Relaxed surfaces of HfNbMn4 (P63mc)

Miller indices refer to the conventional cell with roughly a = 4.9 Å, c = 8.1 Å. A slab's termination, or an adsorbate's site, needn't be the most stable one. Unless it was free, the lattice is the bulk crystal's, which may come from another functional.

A (10-10) slab (8 Hf, 32 Mn and 8 Nb atoms), relaxed in r2SCAN:
48
Lattice="5.1632 0 0 0 8.1535 0 0 0 31.1202" pbc="T T F"
Mn 2.582 6.195 7.391
Hf 0 4.625 7.698
Nb 0 7.526 7.841
Mn 1.246 2.017 8.217
Mn 3.918 2.017 8.217
Mn 2.582 4.088 9.007
Mn 2.582 0.003 9.082
Mn 1.279 6.101 9.77
Mn 3.884 6.101 9.77
Hf 0 0.563 10.442
Nb 0 3.525 10.386
Mn 2.582 2.073 10.504
Mn 0 6.125 11.861
Hf 2.582 4.631 11.984
Nb 2.582 7.583 12.025
Mn 1.306 2.039 12.61
Mn 3.858 2.039 12.61
Mn 0 0.002 13.403
Mn 0 4.085 13.363
Mn 1.304 6.11 14.145
Mn 3.859 6.11 14.145
Nb 2.582 3.51 14.74
Hf 2.582 0.556 14.783
Mn 0 2.064 14.882
Mn 2.582 6.141 16.238
Hf 0 4.632 16.337
Nb 0 7.587 16.38
Mn 1.277 2.034 16.975
Mn 3.886 2.034 16.975
Mn 2.582 4.079 17.717
Mn 2.582 0.008 17.757
Mn 1.276 6.116 18.51
Mn 3.887 6.116 18.51
Hf 0 0.554 19.137
Nb 0 3.506 19.095
Mn 2.582 2.048 19.259
Mn 0 6.15 20.616
Hf 2.582 4.64 20.678
Nb 2.582 7.602 20.735
Mn 1.303 2.024 21.351
Mn 3.86 2.024 21.351
Mn 0 4.08 22.038
Mn 0 0.012 22.114
Mn 1.336 6.093 22.903
Mn 3.827 6.093 22.903
Nb 2.582 3.45 23.279
Hf 2.582 0.549 23.422
Mn 0 2.118 23.729

A (0001) slab (8 Hf, 32 Mn and 8 Nb atoms), relaxed in r2SCAN with the first 16 atoms held:
48
Lattice="5.1632 0 0 0 8.7382 0 0 0 29.8309" pbc="T T F"
Nb 0 3.012 13.057
Nb 2.582 7.381 13.057
Mn 0 0.031 13.63
Mn 2.582 4.4 13.63
Hf 2.582 1.409 14.177
Hf 0 5.778 14.177
Mn 0 1.506 15.694
Mn 1.276 3.6 15.654
Mn 3.887 3.6 15.654
Mn 2.582 5.876 15.694
Mn 1.305 7.97 15.654
Mn 3.858 7.97 15.654
Nb 2.582 1.357 17.134
Nb 0 5.726 17.134
Mn 2.582 4.338 17.706
Mn 0 8.708 17.706
Mn 0 1.431 7.541
Mn 1.313 3.582 7.548
Mn 3.85 3.582 7.548
Mn 2.582 5.8 7.541
Mn 1.269 7.951 7.548
Mn 3.894 7.951 7.548
Nb 2.582 1.362 8.894
Nb 0 5.731 8.894
Mn 0 0.003 9.61
Mn 2.582 4.372 9.61
Hf 0 2.986 10.095
Hf 2.582 7.355 10.095
Mn 1.308 0.78 11.587
Mn 3.855 0.78 11.587
Mn 2.582 2.861 11.592
Mn 1.274 5.15 11.587
Mn 3.89 5.15 11.587
Mn 0 7.23 11.592
Hf 0 2.959 18.254
Hf 2.582 7.329 18.254
Mn 1.314 0.772 19.731
Mn 3.849 0.772 19.731
Mn 2.582 2.842 19.75
Mn 1.267 5.141 19.731
Mn 3.896 5.141 19.731
Mn 0 7.211 19.75
Nb 0 3.001 21.183
Nb 2.582 7.37 21.183
Mn 0 0.051 21.83
Mn 2.582 4.42 21.83
Hf 2.582 1.429 22.206
Hf 0 5.798 22.206

A (10-11) slab (12 Hf, 48 Mn and 12 Nb atoms), relaxed in r2SCAN with the first 24 atoms held:
72
Lattice="9.6508 0 0 2.7623 9.7665 0 0 0 26.1424" pbc="T T F"
Hf 8.736 0.155 11.403
Hf 10.118 5.038 11.403
Hf 3.911 1.542 12.095
Mn 1.031 2.255 12.102
Hf 5.292 6.425 12.095
Mn 2.412 7.138 12.102
Mn 8.274 2.961 12.476
Mn 9.655 7.844 12.476
Mn 5.841 3.62 12.81
Nb 2.965 4.285 12.795
Mn 7.222 8.503 12.81
Nb 4.346 9.168 12.795
Nb 6.409 0.882 13.534
Nb 7.79 5.766 13.534
Mn 9.285 1.27 14.075
Mn 10.018 3.788 14.124
Mn 10.666 6.153 14.075
Mn 11.399 8.672 14.124
Mn 2.067 1.932 14.4
Mn 3.448 6.816 14.4
Mn 3.811 0.119 14.729
Mn 4.475 2.656 14.74
Mn 5.192 5.002 14.729
Mn 5.856 7.54 14.74
Hf 1.795 2.193 7.755
Hf 3.176 7.077 7.755
Mn 3.887 4.204 8.125
Mn 5.268 9.088 8.125
Hf 6.6 3.44 8.3
Hf 7.981 8.323 8.3
Mn 9.659 0.107 8.576
Mn 11.04 4.99 8.576
Mn 7.223 0.633 8.783
Mn 8.604 5.516 8.783
Nb 4.336 1.365 8.986
Nb 5.718 6.248 8.986
Nb 9.164 2.801 9.666
Nb 10.545 7.684 9.666
Mn 1.795 0.855 10.224
Mn 2.41 3.254 10.184
Mn 3.176 5.738 10.224
Mn 3.791 8.137 10.184
Mn 4.84 3.879 10.517
Mn 6.221 8.762 10.517
Mn 6.588 2.05 10.827
Mn 7.245 4.602 10.825
Mn 7.969 6.933 10.827
Mn 8.627 9.486 10.825
Hf 7.362 3.109 15.312
Hf 8.743 7.992 15.312
Mn 7.922 0.31 16.029
Hf 2.551 4.449 15.959
Mn 9.303 5.193 16.029
Hf 3.932 9.332 15.959
Mn 5.52 1.072 16.393
Mn 6.901 5.956 16.393
Mn 3.058 1.66 16.7
Nb 9.886 2.325 16.725
Mn 4.439 6.544 16.7
Nb 11.267 7.208 16.725
Nb 5.006 3.924 17.334
Nb 6.387 8.807 17.334
Mn 7.796 4.193 17.972
Mn 9.177 9.077 17.972
Mn 7.292 1.853 18.098
Mn 8.673 6.737 18.098
Mn 10.323 4.678 18.253
Mn 11.705 9.561 18.253
Mn 1.639 0.678 18.644
Mn 3.02 5.561 18.644
Mn 2.647 3.007 18.666
Mn 4.029 7.891 18.666

A (11-20) slab (12 Hf, 48 Mn and 12 Nb atoms, net moment 3.2 μB), relaxed in r2SCAN with the first 24 atoms held:
72
Lattice="8.1535 0 0 0 8.7382 0 0 0 29.2132" pbc="T T F"
Hf 0.552 1.409 12.663
Nb 3.509 1.357 12.663
Mn 6.146 2.863 12.663
Mn 4.081 4.338 12.663
Mn 0.005 4.4 12.663
Mn 2.069 5.876 12.663
Hf 4.629 7.329 12.663
Nb 7.586 7.381 12.663
Mn 6.105 0.769 13.94
Mn 2.029 7.97 13.94
Mn 2.029 3.6 13.968
Mn 6.105 5.138 13.968
Mn 0.005 0.031 15.245
Mn 2.069 1.506 15.245
Hf 4.629 2.96 15.245
Nb 7.586 3.012 15.245
Nb 3.509 5.726 15.245
Hf 0.552 5.778 15.245
Mn 6.146 7.232 15.245
Mn 4.081 8.708 15.245
Mn 2.029 3.6 16.521
Mn 6.105 5.138 16.521
Mn 6.105 0.769 16.55
Mn 2.029 7.97 16.55
Mn 6.105 2.779 7.414
Mn 2.029 5.96 7.414
Mn 4.031 4.322 7.526
Mn 8.107 4.416 7.526
Hf 0.513 1.384 7.647
Hf 4.59 7.354 7.647
Nb 3.533 1.367 7.769
Nb 7.61 7.371 7.769
Mn 6.111 0.739 8.685
Mn 2.034 7.999 8.685
Mn 1.977 3.667 8.808
Mn 6.054 5.071 8.808
Mn 0.025 0.06 10.137
Mn 2.088 1.518 10.051
Hf 4.619 2.925 10.113
Nb 7.594 2.967 10.086
Hf 0.542 5.813 10.113
Nb 3.517 5.771 10.086
Mn 6.165 7.22 10.051
Mn 4.102 8.679 10.137
Mn 6.116 0.753 11.372
Mn 2.029 3.598 11.353
Mn 6.106 5.14 11.353
Mn 2.04 7.985 11.372
Hf 0.551 1.42 17.816
Nb 3.514 1.373 17.814
Mn 6.162 2.868 17.818
Mn 4.084 4.322 17.782
Mn 0.007 4.416 17.782
Mn 2.086 5.87 17.818
Hf 4.628 7.318 17.816
Nb 7.591 7.365 17.814
Mn 6.099 0.749 19.137
Mn 2.022 7.989 19.137
Mn 2.007 3.601 19.163
Mn 6.083 5.138 19.163
Hf 4.586 2.955 20.291
Nb 7.605 3.06 20.28
Nb 3.528 5.678 20.28
Hf 0.51 5.783 20.291
Mn 0.002 0.045 20.406
Mn 4.079 8.694 20.406
Mn 2.051 1.526 20.47
Mn 6.128 7.212 20.47
Mn 6.166 0.991 21.834
Mn 2.054 3.918 21.83
Mn 6.13 4.821 21.83
Mn 2.089 7.747 21.834

A (11-22) slab (12 Hf, 48 Mn and 12 Nb atoms), relaxed in r2SCAN with the first 24 atoms held:
72
Lattice="8.7382 0 0 0 9.6508 0 0 0 27.316" pbc="T T F"
Nb 7.381 4.623 11.862
Nb 5.726 9.449 11.862
Mn 3.6 1.731 12.148
Mn 0.769 6.557 12.148
Mn 7.97 1.747 12.173
Mn 4.4 4.139 12.168
Mn 5.138 6.572 12.173
Mn 8.708 8.965 12.168
Hf 1.409 3.677 12.461
Hf 2.96 8.502 12.461
Mn 5.876 2.396 13.273
Mn 7.232 7.221 13.273
Nb 1.357 1.179 14.043
Nb 3.012 6.004 14.043
Mn 4.338 0.695 14.35
Mn 7.97 3.113 14.33
Mn 0.031 5.521 14.35
Mn 5.138 7.938 14.33
Mn 3.6 3.128 14.354
Mn 0.769 7.953 14.354
Hf 7.329 0.233 14.643
Hf 5.778 5.058 14.643
Mn 1.506 3.777 15.454
Mn 2.863 8.602 15.454
Nb 7.384 1.862 7.735
Mn 0.909 3.69 7.745
Mn 5.034 3.858 7.695
Nb 5.723 6.688 7.733
Mn 3.46 8.515 7.745
Mn 8.074 8.683 7.695
Mn 4.402 1.386 7.862
Mn 8.706 6.212 7.861
Hf 1.418 0.974 8.208
Hf 2.951 5.8 8.208
Mn 7.246 4.356 8.887
Mn 5.861 9.182 8.887
Nb 2.985 3.249 9.717
Nb 1.384 8.075 9.717
Mn 7.942 0.375 9.939
Mn 5.165 5.2 9.939
Mn 3.6 0.348 9.994
Mn 0.061 2.762 10.042
Mn 0.769 5.173 9.994
Mn 4.308 7.588 10.042
Hf 5.793 2.318 10.279
Hf 7.314 7.144 10.279
Mn 1.502 1.016 11.099
Mn 2.867 5.842 11.099
Nb 5.77 2.548 16.237
Nb 7.337 7.374 16.237
Mn 8.704 2.084 16.502
Mn 3.603 4.523 16.501
Mn 7.966 4.487 16.538
Mn 4.403 6.909 16.502
Mn 0.766 9.348 16.501
Mn 5.141 9.312 16.538
Hf 2.953 1.622 16.796
Hf 1.416 6.447 16.796
Mn 7.221 0.369 17.635
Mn 5.887 5.195 17.635
Nb 1.318 3.954 18.342
Nb 3.051 8.779 18.342
Mn 5.098 1.046 18.701
Mn 0.763 1.171 18.693
Mn 4.314 3.475 18.679
Mn 8.009 5.871 18.701
Mn 3.606 5.996 18.693
Mn 0.055 8.3 18.679
Hf 7.332 2.986 18.891
Hf 5.775 7.812 18.891
Mn 2.84 1.699 19.902
Mn 1.529 6.524 19.902

A (10-12) slab (8 Hf, 32 Mn and 8 Nb atoms, net moment 2 μB), relaxed in r2SCAN with the first 19 atoms held:
48
Lattice="5.1632 0 0 0 11.9514 0 0 0 26.5163" pbc="T T F"
Mn 1.276 6.798 11.123
Mn 3.887 6.798 11.123
Hf 2.582 4.188 11.539
Mn 0 0.31 11.656
Mn 0 2.807 12.079
Mn 2.582 8.738 12.12
Nb 2.582 1.402 12.607
Mn 0 5.294 12.581
Mn 1.276 10.703 13.055
Mn 3.887 10.703 13.055
Hf 0 8.103 13.461
Nb 2.582 6.167 13.736
Mn 1.305 3.603 14.104
Mn 3.858 3.603 14.104
Hf 0 0.994 14.519
Mn 2.582 9.067 14.636
Mn 0 5.543 15.101
Mn 2.582 11.564 15.059
Mn 2.582 2.1 15.562
Hf 0 2.441 7.705
Nb 2.582 0.695 8.06
Mn 1.29 10.099 8.13
Mn 3.873 10.099 8.13
Mn 2.582 3.542 8.535
Hf 0 7.269 8.668
Mn 2.582 5.924 9.128
Mn 0 0.006 9.166
Mn 2.582 8.477 9.521
Nb 0 4.509 9.711
Mn 1.306 1.982 10.104
Mn 3.857 1.982 10.104
Hf 2.582 11.29 10.518
Nb 0 9.326 10.704
Nb 0 10.154 15.588
Mn 1.308 7.504 16.012
Mn 3.855 7.504 16.012
Hf 2.582 4.908 16.438
Nb 0 2.942 16.759
Mn 1.264 0.39 17.081
Mn 3.9 0.39 17.081
Hf 2.582 9.768 17.46
Mn 0 5.933 17.686
Mn 2.582 2.349 17.994
Mn 0 8.462 17.992
Nb 2.582 7.021 18.315
Mn 0 10.86 18.703
Mn 1.289 4.271 19.004
Mn 3.874 4.271 19.004

A (21-30) slab (16 Hf, 64 Mn and 16 Nb atoms), relaxed in r2SCAN:
96
Lattice="8.1535 0 0 0 13.5274 0 0 0 27.9368" pbc="T T F"
Mn 2.145 5.415 7.551
Mn 6.1 11.113 7.748
Hf 0.576 12.467 7.744
Mn 5.962 4.479 7.786
Nb 3.431 12.512 7.823
Mn 8.138 9.576 8.142
Mn 2.187 1.454 8.242
Mn 3.974 9.689 8.16
Mn 1.994 8 8.352
Mn 6.092 13.384 8.613
Hf 4.588 6.741 8.816
Nb 7.642 6.617 8.885
Hf 0.57 3.75 9.298
Nb 3.553 3.778 9.308
Mn 1.949 10.543 9.285
Mn 6.1 9.06 9.473
Mn 6.075 2.403 9.613
Mn 0.028 0.903 9.791
Mn 4.108 0.899 9.869
Mn 2.095 12.912 10.048
Mn 1.98 6.111 10.052
Mn 6.205 4.691 10.329
Hf 4.609 11.515 10.396
Nb 7.593 11.557 10.397
Mn 2.067 1.848 10.935
Hf 0.552 8.501 10.887
Nb 3.496 8.484 10.862
Mn 6.13 0.355 11.222
Mn 6.128 7.134 11.202
Mn 4.085 5.62 11.441
Mn 0.013 5.653 11.555
Mn 2.027 10.943 11.693
Mn 2.029 4.164 11.767
Mn 6.124 9.465 11.944
Hf 4.629 2.781 12.094
Nb 7.611 2.81 12.11
Hf 0.569 13.324 12.529
Nb 3.518 13.29 12.526
Mn 2.076 6.615 12.615
Mn 6.106 5.146 12.911
Mn 6.124 11.933 12.87
Mn 4.09 10.439 13.115
Mn 0.006 10.457 13.136
Mn 2.037 2.199 13.385
Mn 2.047 8.948 13.377
Mn 6.148 0.727 13.658
Hf 4.635 7.558 13.697
Nb 7.591 7.583 13.752
Hf 0.558 4.583 14.24
Nb 3.515 4.558 14.185
Mn 2.071 11.414 14.278
Mn 6.123 3.192 14.56
Mn 6.114 9.941 14.552
Mn 0.013 1.701 14.822
Mn 4.083 1.683 14.801
Mn 2.029 6.995 15.026
Mn 2.047 0.208 15.067
Mn 6.153 5.526 15.322
Hf 4.646 12.344 15.407
Nb 7.595 12.378 15.411
Nb 3.534 9.331 15.827
Hf 0.552 9.359 15.843
Mn 2.048 2.675 15.992
Mn 6.104 1.197 16.244
Mn 6.106 7.977 16.169
Mn 4.09 6.487 16.382
Mn 0.008 6.52 16.495
Mn 2.051 5.007 16.735
Mn 2.054 11.785 16.715
Hf 4.629 3.639 17.05
Mn 6.144 10.292 17.002
Nb 7.573 3.656 17.075
Hf 0.532 0.625 17.541
Nb 3.516 0.583 17.539
Mn 2.128 7.45 17.607
Mn 6.057 6.029 17.885
Mn 6.172 12.756 17.889
Mn 0.031 11.242 18.068
Mn 4.105 11.238 18.146
Mn 1.998 9.738 18.324
Mn 2.023 3.081 18.464
Hf 4.647 8.39 18.639
Nb 7.63 8.362 18.628
Mn 6.026 1.598 18.652
Hf 0.511 5.399 19.121
Nb 3.566 5.523 19.052
Mn 2.015 12.284 19.324
Mn 6.071 4.14 19.585
Mn 6.264 10.686 19.695
Mn 8.051 2.451 19.777
Mn 4.061 2.564 19.795
Nb 7.508 13.156 20.114
Mn 2.024 1.027 20.189
Mn 1.886 7.662 20.151
Hf 4.653 13.201 20.193
Mn 6.221 6.725 20.386
